Relaxed structures from a DFT study of Ag at the Σ13 (431)[-111] symmetric tilt grain boundary in bcc Mo

They can include metastable forms and reference structures, such as a clean host or a free molecule. Learned potentials proposed many of the starting structures, and made any amorphous part.

A periodic cell (AgMo159), relaxed in r2SCAN with the first 24 atoms held:
160
Lattice="10.9146 0 0 -4.5478 9.2756 0 0 0 25.2111" pbc="T T T"
Mo 1.447 1.663 0.618
Mo 4.175 1.663 0.618
Mo 6.904 1.663 0.618
Mo 9.633 1.663 0.618
Mo -2.049 4.208 0.898
Mo 0.68 4.208 0.898
Mo 3.409 4.208 0.898
Mo 6.138 4.208 0.898
Mo -2.865 6.838 1.715
Mo -0.137 6.838 1.715
Mo 2.592 6.838 1.715
Mo 5.321 6.838 1.715
Mo -0.591 2.2 23.496
Mo 2.138 2.2 23.496
Mo 4.866 2.2 23.496
Mo 7.595 2.2 23.496
Mo -4.323 8.845 24.313
Mo -1.594 8.845 24.313
Mo 1.135 8.845 24.313
Mo 3.864 8.845 24.313
Mo -0.827 6.301 24.593
Mo 1.902 6.301 24.593
Mo 4.63 6.301 24.593
Mo 7.359 6.301 24.593
Mo -3.897 9.244 2.331
Mo -1.165 9.242 2.33
Mo 1.558 9.246 2.332
Mo 4.288 9.242 2.329
Mo -0.267 2.518 2.945
Mo 2.462 2.516 2.943
Mo 5.19 2.516 2.943
Mo 7.917 2.518 2.943
Mo -1.126 4.977 3.456
Mo 1.604 4.976 3.461
Mo 4.331 4.976 3.458
Mo 7.059 4.977 3.456
Mo -2.058 7.48 4.159
Mo 0.674 7.477 4.161
Mo 3.402 7.483 4.158
Mo 6.131 7.479 4.165
Mo 1.581 0.708 4.774
Mo 4.294 0.711 4.79
Mo 7.034 0.708 4.775
Mo 9.758 0.705 4.764
Mo 0.655 3.211 5.371
Mo 3.385 3.207 5.376
Mo 6.11 3.21 5.377
Mo 8.836 3.213 5.374
Mo -0.233 5.702 5.967
Mo 2.504 5.697 5.97
Mo 5.227 5.694 5.97
Mo 7.966 5.692 5.976
Mo -3.892 8.203 6.632
Mo -1.157 8.208 6.632
Mo 1.569 8.204 6.637
Mo 4.293 8.202 6.637
Mo -0.249 1.405 7.176
Mo 5.236 1.419 7.229
Mo 7.955 1.415 7.223
Mo 2.473 1.429 7.276
Mo 4.315 3.921 7.835
Mo 7.037 3.927 7.827
Mo 1.599 3.965 7.798
Mo -1.124 3.901 7.85
Mo -2.056 6.422 8.443
Mo 0.671 6.433 8.448
Mo 6.126 6.422 8.446
Mo 3.416 6.441 8.455
Mo -2.961 8.859 9.143
Mo -0.25 8.925 9.146
Mo 2.472 8.924 9.149
Mo 5.223 8.954 9.167
Ag 0.665 2.091 9.688
Mo 3.474 2.113 9.683
Mo 6.157 2.11 9.661
Mo 8.831 2.103 9.657
Mo -0.218 4.72 10.282
Mo 2.504 4.653 10.272
Mo 5.249 4.659 10.281
Mo 7.974 4.66 10.275
Mo 6.952 7.045 10.889
Mo -1.239 7.074 10.91
Mo 1.494 7.079 10.896
Mo 4.208 7.056 10.899
Mo 2.456 0.41 11.649
Mo 5.223 0.412 11.705
Mo 7.944 0.421 11.718
Mo 10.646 0.395 11.795
Mo -0.963 2.951 11.951
Mo 1.784 2.984 12.034
Mo 4.471 2.963 12.004
Mo 7.188 2.967 11.99
Mo -3.268 7.601 13.22
Mo -0.543 7.629 13.231
Mo 2.186 7.612 13.231
Mo 4.908 7.586 13.236
Mo 0.223 5.074 13.502
Mo 2.948 5.059 13.517
Mo 5.683 5.057 13.511
Mo 8.425 5.058 13.489
Mo 1.049 2.444 14.321
Mo 3.775 2.443 14.338
Mo 6.511 2.436 14.326
Mo 9.238 2.436 14.295
Mo 2.066 0.034 14.929
Mo 4.802 0.038 14.948
Mo 7.53 0.029 14.94
Mo 10.255 0.032 14.925
Mo -1.559 6.756 15.549
Mo 6.631 6.751 15.547
Mo 1.168 6.758 15.551
Mo 3.898 6.757 15.556
Mo -0.702 4.297 16.055
Mo 2.025 4.301 16.069
Mo 4.758 4.297 16.068
Mo 7.49 4.295 16.059
Mo 0.222 1.792 16.767
Mo 2.954 1.796 16.771
Mo 5.688 1.795 16.771
Mo 8.419 1.793 16.762
Mo -3.405 8.567 17.376
Mo -0.678 8.569 17.382
Mo 2.053 8.567 17.385
Mo 4.782 8.564 17.381
Mo -2.482 6.062 17.982
Mo 0.244 6.063 17.984
Mo 2.973 6.064 17.985
Mo 5.705 6.062 17.983
Mo -1.604 3.575 18.574
Mo 1.123 3.576 18.575
Mo 3.854 3.576 18.577
Mo 6.584 3.576 18.576
Mo 2.058 1.063 19.245
Mo 4.787 1.063 19.246
Mo 7.517 1.063 19.244
Mo 10.246 1.063 19.244
Mo -1.61 7.851 19.834
Mo 1.118 7.852 19.836
Mo 3.849 7.853 19.835
Mo 6.577 7.851 19.835
Mo -0.688 5.348 20.437
Mo 2.04 5.349 20.437
Mo 4.769 5.348 20.437
Mo 7.498 5.348 20.437
Mo 0.226 2.845 21.052
Mo 2.955 2.844 21.052
Mo 5.684 2.845 21.052
Mo 8.413 2.844 21.052
Mo 1.156 0.34 21.756
Mo 3.884 0.34 21.756
Mo 6.614 0.34 21.757
Mo 9.342 0.34 21.756
Mo -2.536 7.157 22.269
Mo 0.192 7.157 22.269
Mo 2.921 7.157 22.268
Mo 5.65 7.157 22.268
Mo -1.616 4.606 22.883
Mo 1.112 4.606 22.883
Mo 3.841 4.607 22.882
Mo 6.57 4.606 22.882

A slab (AgMo159), relaxed in r2SCAN with the first 24 atoms held:
160
Lattice="10.9146 0 0 -4.5478 9.2756 0 0 0 36.94" pbc="T T F"
Mo -0.585 2.224 16.757
Mo 2.144 2.224 16.757
Mo 4.873 2.224 16.757
Mo 7.601 2.224 16.757
Mo -4.319 8.871 17.565
Mo -1.59 8.871 17.565
Mo 1.139 8.871 17.565
Mo 3.868 8.871 17.565
Mo -0.819 6.332 17.856
Mo 1.911 6.332 17.856
Mo 4.639 6.332 17.856
Mo 7.368 6.332 17.856
Mo 1.452 1.682 19.084
Mo 4.18 1.682 19.084
Mo 6.909 1.682 19.084
Mo 9.638 1.682 19.084
Mo -2.052 4.222 19.363
Mo 0.677 4.222 19.363
Mo 3.405 4.222 19.363
Mo 6.134 4.222 19.363
Mo -2.862 6.845 20.187
Mo -0.134 6.845 20.187
Mo 2.595 6.845 20.187
Mo 5.324 6.845 20.187
Mo -3.42 7.453 6.494
Mo -0.691 7.453 6.494
Mo 2.037 7.453 6.494
Mo 4.766 7.453 6.494
Mo 0.181 5.033 7.017
Mo 2.91 5.033 7.017
Mo 5.639 5.033 7.017
Mo 8.367 5.033 7.017
Mo 1.143 2.531 7.617
Mo 3.872 2.531 7.617
Mo 6.6 2.531 7.617
Mo 9.329 2.531 7.617
Mo 2.035 0.056 8.109
Mo 4.764 0.056 8.109
Mo 7.492 0.056 8.109
Mo 10.221 0.056 8.109
Mo -1.565 6.817 8.769
Mo 1.163 6.817 8.769
Mo 3.892 6.817 8.769
Mo 6.621 6.817 8.769
Mo -0.678 4.315 9.371
Mo 2.05 4.315 9.372
Mo 4.779 4.315 9.372
Mo 7.508 4.315 9.371
Mo 0.265 1.815 9.998
Mo 2.993 1.815 9.998
Mo 5.722 1.815 9.998
Mo 8.451 1.815 9.998
Mo -3.393 8.613 10.602
Mo -0.665 8.613 10.602
Mo 2.064 8.613 10.602
Mo 4.793 8.613 10.602
Mo -2.491 6.1 11.256
Mo 0.238 6.1 11.256
Mo 2.966 6.1 11.256
Mo 5.695 6.1 11.256
Mo -1.596 3.59 11.849
Mo 1.132 3.59 11.849
Mo 3.861 3.59 11.849
Mo 6.59 3.59 11.849
Mo 2.064 1.085 12.498
Mo 4.793 1.086 12.498
Mo 7.522 1.085 12.498
Mo 10.25 1.085 12.498
Mo -1.613 7.888 13.09
Mo 1.116 7.888 13.09
Mo 3.845 7.888 13.09
Mo 6.574 7.888 13.09
Mo -0.674 5.381 13.7
Mo 2.055 5.381 13.7
Mo 4.784 5.381 13.7
Mo 7.513 5.381 13.7
Mo 0.237 2.875 14.312
Mo 2.966 2.875 14.312
Mo 5.695 2.875 14.311
Mo 8.423 2.875 14.312
Mo 1.164 0.37 15.007
Mo 3.893 0.37 15.008
Mo 6.622 0.37 15.008
Mo 9.35 0.37 15.008
Mo -2.529 7.184 15.521
Mo 0.2 7.183 15.521
Mo 2.929 7.184 15.522
Mo 5.657 7.183 15.521
Mo -1.608 4.632 16.148
Mo 1.12 4.633 16.149
Mo 3.849 4.632 16.149
Mo 6.577 4.632 16.148
Mo -3.886 9.256 20.791
Mo -1.163 9.258 20.799
Mo 1.568 9.256 20.794
Mo 4.297 9.259 20.801
Mo -0.26 2.536 21.413
Mo 2.466 2.533 21.417
Mo 5.195 2.534 21.415
Mo 7.924 2.534 21.415
Mo -1.113 4.992 21.931
Mo 1.615 4.993 21.932
Mo 4.341 4.994 21.933
Mo 7.071 4.992 21.932
Mo -2.043 7.498 22.629
Mo 0.688 7.497 22.629
Mo 3.413 7.496 22.625
Mo 6.146 7.497 22.626
Mo 1.584 0.732 23.247
Mo 4.319 0.73 23.242
Mo 7.044 0.731 23.239
Mo 9.777 0.724 23.231
Mo 3.384 3.235 23.849
Mo 6.11 3.235 23.846
Mo 8.845 3.228 23.848
Mo 0.659 3.233 23.856
Mo -0.217 5.707 24.441
Mo 2.51 5.707 24.45
Mo 5.238 5.709 24.441
Mo 7.968 5.707 24.44
Mo -3.872 8.214 25.093
Mo -1.146 8.212 25.085
Mo 1.584 8.207 25.087
Mo 4.319 8.224 25.085
Mo 2.508 1.449 25.693
Mo 7.963 1.446 25.675
Mo -0.218 1.454 25.709
Mo 5.226 1.451 25.693
Mo -1.13 3.961 26.331
Mo 1.61 3.959 26.344
Mo 4.33 3.954 26.338
Mo 7.059 3.964 26.324
Mo -2.01 6.437 26.945
Mo 0.703 6.438 26.943
Mo 3.446 6.436 26.943
Mo 6.164 6.442 26.941
Mo -2.945 8.929 27.578
Mo -0.227 8.94 27.556
Mo 2.503 8.931 27.557
Mo 5.233 8.939 27.573
Mo 6.162 2.16 28.15
Mo 0.681 2.161 28.152
Mo 3.396 2.169 28.211
Mo 8.853 2.164 28.165
Mo -0.226 4.63 28.803
Mo 2.506 4.726 28.788
Mo 5.219 4.665 28.837
Mo 7.94 4.691 28.812
Mo 1.584 7.149 29.307
Mo -1.143 7.154 29.331
Mo 4.34 7.172 29.328
Mo 7.031 7.153 29.315
Mo 2.504 0.295 29.894
Mo 5.193 0.382 29.923
Mo 7.896 0.379 29.914
Mo 10.67 0.423 29.898
Mo -1.307 2.835 30.428
Mo 4.407 2.781 30.444
Mo 7.026 2.799 30.453
Ag 1.506 2.868 30.75

A slab (AgMo160), relaxed in r2SCAN with the first 24 atoms held:
161
Lattice="10.9146 0 0 -4.5478 9.2756 0 0 0 36.94" pbc="T T F"
Mo -0.585 2.224 16.757
Mo 2.144 2.224 16.757
Mo 4.873 2.224 16.757
Mo 7.601 2.224 16.757
Mo -4.319 8.871 17.565
Mo -1.59 8.871 17.565
Mo 1.139 8.871 17.565
Mo 3.868 8.871 17.565
Mo -0.819 6.332 17.856
Mo 1.911 6.332 17.856
Mo 4.639 6.332 17.856
Mo 7.368 6.332 17.856
Mo 1.452 1.682 19.084
Mo 4.18 1.682 19.084
Mo 6.909 1.682 19.084
Mo 9.638 1.682 19.084
Mo -2.052 4.222 19.363
Mo 0.677 4.222 19.363
Mo 3.405 4.222 19.363
Mo 6.134 4.222 19.363
Mo -2.862 6.845 20.187
Mo -0.134 6.845 20.187
Mo 2.595 6.845 20.187
Mo 5.324 6.845 20.187
Mo -3.422 7.449 6.494
Mo -0.693 7.449 6.495
Mo 2.035 7.449 6.495
Mo 4.764 7.449 6.495
Mo 0.18 5.029 7.017
Mo 2.908 5.029 7.017
Mo 5.637 5.029 7.017
Mo 8.366 5.029 7.017
Mo 1.141 2.527 7.618
Mo 3.87 2.527 7.618
Mo 6.599 2.527 7.618
Mo 9.327 2.527 7.618
Mo 2.033 0.052 8.109
Mo 4.762 0.052 8.109
Mo 7.491 0.052 8.109
Mo 10.219 0.052 8.109
Mo -1.567 6.814 8.769
Mo 1.161 6.814 8.769
Mo 3.89 6.814 8.769
Mo 6.619 6.814 8.769
Mo -0.68 4.311 9.372
Mo 2.049 4.311 9.372
Mo 4.777 4.311 9.372
Mo 7.506 4.311 9.372
Mo 0.263 1.812 9.998
Mo 2.992 1.812 9.998
Mo 5.721 1.812 9.998
Mo 8.449 1.812 9.998
Mo -3.395 8.61 10.602
Mo -0.666 8.61 10.602
Mo 2.062 8.61 10.602
Mo 4.791 8.61 10.602
Mo -2.492 6.097 11.256
Mo 0.236 6.097 11.256
Mo 2.965 6.097 11.256
Mo 5.694 6.097 11.256
Mo -1.598 3.587 11.849
Mo 1.131 3.587 11.849
Mo 3.86 3.587 11.849
Mo 6.588 3.587 11.849
Mo 2.063 1.083 12.498
Mo 4.792 1.083 12.498
Mo 7.52 1.083 12.498
Mo 10.249 1.083 12.498
Mo -1.614 7.886 13.09
Mo 1.115 7.886 13.09
Mo 3.844 7.886 13.09
Mo 6.572 7.886 13.09
Mo -0.674 5.38 13.701
Mo 2.054 5.38 13.701
Mo 4.783 5.38 13.701
Mo 7.511 5.38 13.701
Mo 0.237 2.874 14.312
Mo 2.965 2.874 14.312
Mo 5.694 2.874 14.312
Mo 8.423 2.874 14.312
Mo 1.164 0.369 15.008
Mo 3.892 0.369 15.008
Mo 6.621 0.369 15.008
Mo 9.35 0.369 15.008
Mo -2.529 7.183 15.521
Mo 0.199 7.182 15.521
Mo 2.928 7.183 15.521
Mo 5.657 7.183 15.521
Mo -1.609 4.632 16.149
Mo 1.12 4.632 16.149
Mo 3.849 4.631 16.148
Mo 6.577 4.632 16.149
Mo -3.889 9.255 20.793
Mo -1.161 9.256 20.793
Mo 1.568 9.255 20.793
Mo 4.297 9.255 20.792
Mo -0.262 2.532 21.416
Mo 2.467 2.532 21.416
Mo 5.195 2.533 21.416
Mo 7.924 2.532 21.415
Mo -1.114 4.992 21.93
Mo 1.614 4.992 21.932
Mo 4.343 4.992 21.931
Mo 7.071 4.992 21.931
Mo -2.041 7.497 22.63
Mo 0.686 7.497 22.629
Mo 3.414 7.497 22.629
Mo 6.143 7.497 22.629
Mo 1.593 0.728 23.239
Mo 4.322 0.727 23.239
Mo 7.049 0.728 23.236
Mo 9.778 0.728 23.238
Mo 0.657 3.234 23.848
Mo 3.383 3.233 23.85
Mo 6.111 3.234 23.85
Mo 8.841 3.234 23.849
Mo -0.214 5.706 24.442
Mo 2.513 5.706 24.443
Mo 5.24 5.706 24.441
Mo 7.968 5.707 24.439
Mo -3.877 8.211 25.089
Mo -1.148 8.211 25.09
Mo 1.581 8.211 25.091
Mo 4.311 8.213 25.089
Mo -0.219 1.446 25.684
Mo 2.506 1.445 25.684
Mo 5.233 1.447 25.683
Mo 7.963 1.446 25.686
Mo -1.132 3.951 26.322
Mo 1.608 3.957 26.34
Mo 4.324 3.96 26.346
Mo 7.053 3.958 26.339
Mo -2.019 6.437 26.934
Mo 0.714 6.437 26.94
Mo 3.442 6.438 26.944
Mo 6.168 6.438 26.939
Mo -2.953 8.928 27.569
Mo -0.23 8.935 27.569
Mo 2.504 8.947 27.559
Mo 5.231 8.935 27.567
Mo 0.705 2.153 28.176
Mo 3.434 2.16 28.173
Mo 6.159 2.162 28.173
Mo 8.886 2.158 28.166
Mo -0.272 4.665 28.792
Mo 5.208 4.678 28.834
Mo 7.933 4.67 28.818
Mo 2.491 4.68 28.866
Mo -1.133 7.144 29.345
Mo 7.051 7.149 29.32
Mo 1.61 7.184 29.319
Mo 4.321 7.154 29.327
Mo 2.462 0.34 29.934
Mo 5.174 0.381 29.932
Mo 7.93 0.392 29.915
Mo 10.634 0.389 29.928
Mo 7.054 2.807 30.442
Mo -1.139 2.838 30.467
Mo 1.597 2.754 30.46
Mo 4.291 2.788 30.454
Ag 0.624 5.342 31.282

A slab (AgMo159), relaxed in r2SCAN with the first 24 atoms held:
160
Lattice="10.9146 0 0 -4.5478 9.2756 0 0 0 36.94" pbc="T T F"
Mo -0.585 2.224 16.757
Mo 2.144 2.224 16.757
Mo 4.873 2.224 16.757
Mo 7.601 2.224 16.757
Mo -4.319 8.871 17.565
Mo -1.59 8.871 17.565
Mo 1.139 8.871 17.565
Mo 3.868 8.871 17.565
Mo -0.819 6.332 17.856
Mo 1.911 6.332 17.856
Mo 4.639 6.332 17.856
Mo 7.368 6.332 17.856
Mo 1.452 1.682 19.084
Mo 4.18 1.682 19.084
Mo 6.909 1.682 19.084
Mo 9.638 1.682 19.084
Mo -2.052 4.222 19.363
Mo 0.677 4.222 19.363
Mo 3.405 4.222 19.363
Mo 6.134 4.222 19.363
Mo -2.862 6.845 20.187
Mo -0.134 6.845 20.187
Mo 2.595 6.845 20.187
Mo 5.324 6.845 20.187
Mo -3.422 7.448 6.494
Mo -0.693 7.448 6.494
Mo 2.036 7.448 6.494
Mo 4.764 7.448 6.494
Mo 0.18 5.028 7.017
Mo 2.909 5.028 7.017
Mo 5.637 5.029 7.017
Mo 8.366 5.028 7.017
Mo 1.141 2.527 7.618
Mo 3.87 2.526 7.618
Mo 6.598 2.526 7.618
Mo 9.327 2.527 7.618
Mo 2.033 0.052 8.109
Mo 4.762 0.052 8.109
Mo 7.491 0.052 8.109
Mo 10.219 0.052 8.109
Mo -1.567 6.813 8.769
Mo 1.162 6.813 8.769
Mo 3.89 6.813 8.769
Mo 6.619 6.813 8.769
Mo -0.68 4.311 9.372
Mo 2.049 4.311 9.372
Mo 4.777 4.311 9.372
Mo 7.506 4.311 9.372
Mo 0.263 1.812 9.998
Mo 2.992 1.812 9.998
Mo 5.721 1.812 9.998
Mo 8.449 1.812 9.998
Mo -3.395 8.609 10.602
Mo -0.666 8.609 10.602
Mo 2.062 8.609 10.602
Mo 4.791 8.609 10.602
Mo -2.492 6.097 11.256
Mo 0.236 6.097 11.256
Mo 2.965 6.097 11.256
Mo 5.694 6.097 11.256
Mo -1.598 3.587 11.849
Mo 1.131 3.587 11.849
Mo 3.86 3.587 11.849
Mo 6.588 3.587 11.849
Mo 2.063 1.083 12.498
Mo 4.792 1.083 12.498
Mo 7.52 1.083 12.498
Mo 10.249 1.083 12.498
Mo -1.614 7.886 13.09
Mo 1.115 7.886 13.09
Mo 3.844 7.886 13.09
Mo 6.572 7.886 13.09
Mo -0.674 5.379 13.701
Mo 2.054 5.379 13.701
Mo 4.783 5.379 13.701
Mo 7.512 5.379 13.701
Mo 0.236 2.874 14.312
Mo 2.965 2.873 14.312
Mo 5.694 2.874 14.312
Mo 8.423 2.873 14.312
Mo 1.163 0.369 15.008
Mo 3.893 0.369 15.007
Mo 6.621 0.369 15.008
Mo 9.35 0.369 15.008
Mo -2.53 7.183 15.521
Mo 0.2 7.182 15.522
Mo 2.928 7.182 15.521
Mo 5.657 7.183 15.522
Mo -1.61 4.633 16.149
Mo 1.12 4.631 16.149
Mo 6.577 4.63 16.149
Mo 3.849 4.633 16.15
Mo -3.889 9.255 20.789
Mo -1.162 9.253 20.794
Mo 1.568 9.256 20.79
Mo 4.297 9.255 20.792
Mo -0.262 2.531 21.416
Mo 2.465 2.531 21.416
Mo 5.194 2.532 21.418
Mo 7.924 2.531 21.418
Mo -1.115 4.99 21.93
Mo 1.616 4.99 21.931
Mo 4.342 4.99 21.93
Mo 7.073 4.99 21.927
Mo -2.051 7.5 22.636
Mo 0.689 7.495 22.629
Mo 3.413 7.498 22.628
Mo 6.141 7.494 22.623
Mo 1.593 0.727 23.245
Mo 4.321 0.728 23.237
Mo 7.05 0.726 23.236
Mo 9.783 0.724 23.241
Mo 0.657 3.232 23.848
Mo 8.839 3.234 23.847
Mo 3.382 3.23 23.855
Mo 6.108 3.237 23.851
Mo -0.215 5.706 24.432
Mo 2.52 5.701 24.441
Mo 5.245 5.714 24.435
Mo 7.968 5.709 24.442
Mo -3.874 8.217 25.115
Mo -1.143 8.211 25.085
Mo 1.579 8.215 25.091
Mo 4.314 8.209 25.091
Mo -0.225 1.446 25.682
Mo 2.504 1.442 25.685
Mo 5.233 1.445 25.683
Mo 7.963 1.449 25.676
Mo -1.128 3.954 26.329
Mo 1.601 3.959 26.332
Mo 4.329 3.953 26.349
Mo 7.053 3.962 26.332
Mo -2.01 6.434 26.934
Mo 0.719 6.439 26.918
Mo 3.454 6.437 26.937
Mo 6.165 6.438 26.952
Mo 2.508 8.934 27.55
Mo -2.954 8.928 27.55
Mo -0.244 8.937 27.576
Mo 5.221 8.956 27.586
Mo 0.723 2.148 28.187
Mo 6.161 2.149 28.164
Mo 3.431 2.153 28.177
Mo 8.877 2.183 28.155
Mo -0.25 4.677 28.801
Mo 2.458 4.689 28.834
Mo 5.205 4.666 28.845
Mo 7.923 4.691 28.819
Mo -1.112 7.095 29.282
Mo 1.582 7.16 29.321
Mo 4.321 7.163 29.314
Mo 7.061 7.16 29.317
Mo 5.271 0.342 29.889
Mo 7.911 0.382 29.943
Mo 10.549 0.447 29.921
Ag 2.422 0.254 30.302
Mo -1.177 2.839 30.447
Mo 4.279 2.763 30.413
Mo 7.043 2.792 30.435
Mo 1.512 2.955 30.412
